Relaxed structures: In0.25Ga0.75As0.1875Sb0.8125/Al0.125Ga0.875Sb on GaSb(001)

Each layer is strained to the substrate's lattice, and an alloy is one quasirandom cell.

A superlattice of the two layers (Al4As4Ga37In7Sb44), relaxed in r2SCAN:
96
Lattice="8.6394 0 0 0 8.6394 0 0 0 36.806" pbc="T T T"
Ga 4.321 4.347 0.725
Ga 8.636 4.366 0.693
In 0.107 8.605 0.774
Ga 4.213 8.595 0.791
Sb 2.149 4.412 2.216
Sb 6.49 4.396 2.246
As 2.249 8.539 2.301
Sb 6.397 8.57 2.271
In 2.164 2.087 3.78
Ga 6.474 6.497 3.841
Ga 2.182 6.551 3.775
In 6.49 2.155 3.915
Sb 0.018 6.512 5.336
Sb 4.315 6.499 5.35
Sb 0.051 2.125 5.597
Sb 4.28 2.133 5.558
Ga 4.32 4.374 6.899
Ga 8.637 4.4 6.946
Ga 0.085 8.548 7.042
Ga 4.245 8.576 7.005
Sb 2.191 4.442 8.397
As 2.186 8.502 8.405
Sb 6.441 4.361 8.474
Sb 6.462 8.61 8.488
In 2.175 2.067 9.858
Ga 2.261 6.562 9.943
Ga 6.448 2.158 9.973
Ga 6.35 6.498 10.048
Sb 0.019 6.456 11.362
As 4.275 6.529 11.444
Sb 8.579 2.212 11.502
Sb 4.362 2.133 11.575
Ga 4.303 4.479 12.871
Ga 0.01 4.391 12.954
Ga 4.259 8.498 13.002
In 0.078 8.592 13.117
Sb 2.183 4.426 14.44
Sb 6.454 4.463 14.427
As 2.295 8.519 14.533
Sb 6.363 8.519 14.59
In 2.229 2.084 15.989
Ga 2.195 6.546 16.025
In 6.428 2.216 16.073
Ga 6.457 6.443 16.156
Sb 0.038 6.491 17.586
Sb 0.031 2.161 17.701
Sb 4.291 6.465 17.655
Sb 4.3 2.17 17.824
Ga 0.042 4.356 19.164
Al 0.005 8.615 19.189
Ga 4.319 8.591 19.232
Ga 4.286 4.365 19.254
Sb 6.504 4.347 20.694
Sb 2.159 8.618 20.748
Sb 6.486 8.608 20.734
Sb 2.142 4.34 20.77
Al 6.485 2.167 22.229
Ga 2.158 2.153 22.258
Ga 2.154 6.484 22.299
Ga 6.492 6.466 22.268
Sb 0.003 2.157 23.783
Sb 4.32 2.163 23.775
Sb 4.329 6.474 23.79
Sb 8.635 6.478 23.807
Ga 0 0.002 25.312
Ga 4.322 0.001 25.305
Ga 0.002 4.313 25.314
Ga 4.32 4.316 25.307
Sb 2.164 4.317 26.831
Sb 6.478 4.314 26.83
Sb 2.16 8.636 26.831
Sb 6.481 8.639 26.83
Ga 6.48 2.156 28.348
Ga 2.159 2.159 28.351
Ga 2.16 6.473 28.354
Ga 6.481 6.476 28.35
Sb 4.323 2.15 29.864
Sb 8.636 2.166 29.873
Sb -0.001 6.469 29.883
Sb 4.322 6.484 29.873
Al 0.001 0.003 31.411
Ga 4.316 0.002 31.403
Ga 4.331 4.313 31.369
Ga 8.63 4.313 31.412
Sb 2.172 0.011 32.944
Sb 6.466 0.006 32.937
Sb 2.186 4.304 32.889
Sb 6.453 4.31 32.936
Ga 2.187 6.451 34.407
Ga 6.447 6.483 34.443
Ga 2.187 2.185 34.463
Al 6.449 2.152 34.506
Sb 0.012 6.419 35.881
Sb 0.024 2.233 35.968
Sb 4.299 6.484 35.989
Sb 4.287 2.139 36.073
